AgMn2GaTe4 (I-42m)

This crystal was derived from AgCd2GaTe4 (I-42m; itself a constructed crystal) by replacing Cd by Mn.

How was it computed?
We optimised the atoms and lattice with plane-wave PBEsol in VASP, keeping the symmetry. We then ran r2SCAN (GPAW) on the result. For comparison we relaxed it with the machine-learned potential MACE-MPA-0.

Computing times, on virtual CPUs of a shared Intel Xeon server
Method | k-points | One run
PBEsol (VASP) | 8×8×8 | not given
r2SCAN (GPAW) | 8×8×8 | 12 min on 8 CPUs
HSE06 (VASP) | 4×4×4 | not given
MACE-MPA-0 | n/a | under 1 s on 1 CPU
PBEsol+DMFT (w2dynamics) | 6×6×6 | not given
One run is the wall time to compute the 8-atom cell from scratch, at fixed geometry with those k-points, plus any analysis of its bands, orbitals and charges, which differs between methods. DMFT's k-points and times are for primitive cells, which can have fewer atoms, and one run covers its bands and all the iterations of its loop.

The formation energy's elemental references include antiferromagnetic fcc Mn. Bulk AgMn2GaTe4 was computed with parallel spins. At its relaxed geometry under PBEsol, one antiparallel start ends about 150 meV per magnetic atom lower, so the moment, gap and stability given are not the ground state's.

Where are the atoms?
data_AgMn2GaTe4
_symmetry_space_group_name_H-M 'I-42m'
_symmetry_Int_Tables_number 121
_cell_length_a 6.257
_cell_length_b 6.257
_cell_length_c 12.198
_cell_angle_alpha 90
_cell_angle_beta 90
_cell_angle_gamma 90
loop_
_atom_site_label
_atom_site_fract_x
_atom_site_fract_y
_atom_site_fract_z
Ga1 0 0 0.5
Ag1 0 0 0
Mn1 0 0.5 0.25
Te1 0.2573 0.2573 0.1262

What is known of its stability?
At 0 K, MACE-MPA-0 finds no imaginary vibration in a supercell of 64 atoms.

What does the calculation predict?
Property | Method and value
Formation energy (eV/atom) | PBEsol gives −0.062, MACE-MPA-0 gives −0.248
Spin moment per atom (μB) | PBEsol gives 1.22, r2SCAN gives 1.25
Volume per atom (Å³) | PBEsol gives 29.84, MACE-MPA-0 gives 32.16
Bulk modulus (GPa) | MACE-MPA-0 gives 38

It has no band gap in PBEsol, and the states at the Fermi level are mainly Mn d and Te p. Dynamical mean-field theory (PBEsol+DMFT in w2dynamics; U = 6 eV and J = 0.76 eV on Mn d; a static U of 2 eV on Te p) describes the paramagnet at 600 K. Such results depend on U and J, and a gap is typically 0.6 eV off. The paramagnet is an insulator, whose states are 18% Mn d just below the gap and 83% just above. It has a gap of about 0.6 eV and unscreened d moments of up to 4.3 μB.